Relaxed structures: bilayer FeBr2

The layers stand free in vacuum.

One layer alone (2 Br and 1 Fe atoms), relaxed in r2SCAN+rVV10:
3
Lattice="3.7002 0 0 -1.8501 3.2045 0 0 0 25.92" pbc="T T F"
Br 1.85 1.068 14.589
Fe 0 0 16.078
Br 0 2.136 17.568
